Relaxed crystal structures

Sr2NiO4 (Fd-3m), relaxed in r2SCAN:
{"group": "Fd-3m", "origin": 2, "cell": {"a": 9.485}, "sites": [["Sr", "16c", 0, 0, 0], ["Ni", "8b", 0.375, 0.375, 0.375], ["O", "32e", 0.2626, 0.2626, 0.2626]]}

Sr2NiH4 (Pnma), relaxed in r2SCAN:
{"group": "Pnma", "cell": {"a": 7.504, "b": 5.309, "c": 9.375}, "sites": [["Sr", "4c", 0.6454, 0.25, 0.4045], ["Sr", "4c", 0.9895, 0.25, 0.6651], ["Ni", "4c", 0.2435, 0.25, 0.4185], ["H", "4c", 0.0329, 0.25, 0.3935], ["H", "4c", 0.3215, 0.25, 0.5784], ["H", "8d", 0.3222, 0.0034, 0.3431]]}

SrMgNiH4 (P213), relaxed in r2SCAN:
{"group": "P2_13", "cell": {"a": 6.873}, "sites": [["Sr", "4a", 0.1629, 0.1629, 0.1629], ["Mg", "4a", 0.8479, 0.8479, 0.8479], ["Ni", "4a", 0.4388, 0.4388, 0.4388], ["H", "4a", 0.5721, 0.5721, 0.5721], ["H", "12b", 0.2337, 0.54, 0.4185]]}

SrLaNiH5 (P21/c), relaxed in r2SCAN:
{"group": "P2_1/c", "cell": {"a": 8.137, "b": 7.777, "c": 7.3, "beta": 111.22}, "sites": [["Sr", "4e", 0.0839, 0.1987, 0.3628], ["La", "4e", 0.443, 0.6309, 0.2346], ["Ni", "4e", 0.2327, 0.5698, 0.4903], ["H", "4e", 0.231, 0.4126, 0.6314], ["H", "4e", 0.1764, 0.4886, 0.2654], ["H", "4e", 0.4368, 0.6142, 0.5567], ["H", "4e", 0.1458, 0.7577, 0.4739], ["H", "4e", 0.4084, 0.3684, 0.0401]]}

Sr2NiH6 (Cmce), relaxed in r2SCAN:
{"group": "Cmce", "cell": {"a": 13.84, "b": 5.401, "c": 5.401}, "sites": [["Sr", "8d", 0.3568, 0, 0], ["Ni", "4a", 0, 0, 0], ["H", "8d", 0.1102, 0, 0], ["H", "8f", 0, 0.2065, 0.2068], ["H", "8e", 0.25, 0.2507, 0.25]]}

SrLaNiH5 (P21/m), relaxed in r2SCAN:
{"group": "P2_1/m", "cell": {"a": 5.494, "b": 5.24, "c": 7.244, "beta": 110.82}, "sites": [["Sr", "2e", 0.1028, 0.25, 0.7093], ["La", "2e", 0.3898, 0.25, 0.261], ["Ni", "2e", 0.808, 0.25, 0.0103], ["H", "2a", 0, 0, 0], ["H", "2e", 0.6164, 0.25, 0.791], ["H", "2e", 0.8554, 0.25, 0.2359], ["H", "4f", 0.2748, 0.0002, 0.4976]]}

SrYNiH5 (P21/m), relaxed in r2SCAN:
{"group": "P2_1/m", "cell": {"a": 5.407, "b": 5.042, "c": 7.121, "beta": 113.78}, "sites": [["Sr", "2e", 0.1237, 0.25, 0.723], ["Y", "2e", 0.3909, 0.25, 0.2845], ["Ni", "2e", 0.802, 0.25, -0.0008], ["H", "2a", 0, 0, 0], ["H", "2e", 0.6171, 0.25, 0.7672], ["H", "2e", 0.7951, 0.25, 0.2179], ["H", "4f", 0.2782, 0.0012, 0.4955]]}

SrLuNiH5 (P21/m), relaxed in r2SCAN:
{"group": "P2_1/m", "cell": {"a": 5.47, "b": 4.95, "c": 7.173, "beta": 117.42}, "sites": [["Sr", "2e", 0.155, 0.25, 0.7421], ["Lu", "2e", 0.3845, 0.25, 0.3057], ["Ni", "2e", 0.8075, 0.25, 0.984], ["H", "2a", 0, 0, 0], ["H", "2e", 0.6183, 0.25, 0.7422], ["H", "2e", 0.6902, 0.25, 0.1521], ["H", "4f", 0.2697, -0.0008, 0.4952]]}

SrErNiH5 (P21/m), relaxed in r2SCAN:
{"group": "P2_1/m", "cell": {"a": 5.407, "b": 4.993, "c": 7.108, "beta": 114.77}, "sites": [["Sr", "2e", 0.1302, 0.25, 0.7264], ["Er", "2e", 0.3888, 0.25, 0.2896], ["Ni", "2e", 0.8028, 0.25, 0.9961], ["H", "2a", 0, 0, 0], ["H", "2e", 0.6168, 0.25, 0.7607], ["H", "2e", 0.7715, 0.25, 0.2072], ["H", "4f", 0.2783, 0.0012, 0.495]]}

SrHoNiH5 (P21/m), relaxed in r2SCAN:
{"group": "P2_1/m", "cell": {"a": 5.401, "b": 5.013, "c": 7.103, "beta": 114.3}, "sites": [["Sr", "2e", 0.127, 0.25, 0.7244], ["Ho", "2e", 0.3894, 0.25, 0.2867], ["Ni", "2e", 0.8021, 0.25, 0.9978], ["H", "2a", 0, 0, 0], ["H", "2e", 0.6171, 0.25, 0.7634], ["H", "2e", 0.7835, 0.25, 0.2135], ["H", "4f", 0.2788, 0.0012, 0.4952]]}

SrHoNiH5 (Pbcm), relaxed in r2SCAN:
{"group": "Pbcm", "cell": {"a": 13.309, "b": 5.24, "c": 5.053}, "sites": [["Ho", "4d", 0.1041, 0.0078, 0.25], ["Sr", "4d", 0.3853, 0.0012, 0.25], ["Ni", "4d", 0.2168, 0.5401, 0.25], ["H", "4c", 0.7843, 0.25, 0], ["H", "4c", -0.0025, 0.25, 0], ["H", "4c", 0.5006, 0.25, 0], ["H", "4d", 0.1076, 0.46, 0.25], ["H", "4d", 0.3323, 0.475, 0.25]]}

SrHoNiH5 (P21/c), relaxed in r2SCAN:
{"group": "P2_1/c", "cell": {"a": 7.533, "b": 6.691, "c": 8.452, "beta": 114.05}, "sites": [["Sr", "4e", 0.1395, 0.1446, 0.3352], ["Ho", "4e", 0.4256, 0.6133, 0.2868], ["Ni", "4e", 0.2554, 0.6497, 0.5149], ["H", "4e", 0.3149, 0.5637, 0.706], ["H", "4e", 0.1837, 0.5081, 0.352], ["H", "4e", 0.4611, 0.746, 0.546], ["H", "4e", 0.1156, 0.8315, 0.5081], ["H", "4e", 0.3304, 0.3283, 0.1493]]}

SrHoNiH5 (P213), relaxed in r2SCAN:
{"group": "P2_13", "cell": {"a": 7.288}, "sites": [["Sr", "4a", 0.1396, 0.1396, 0.1396], ["Ho", "4a", 0.8441, 0.8441, 0.8441], ["Ni", "4a", 0.3764, 0.3764, 0.3764], ["H", "4a", 0.497, 0.497, 0.497], ["H", "4a", 0.6782, 0.6782, 0.6782], ["H", "12b", 0.1688, 0.4458, 0.3499]]}
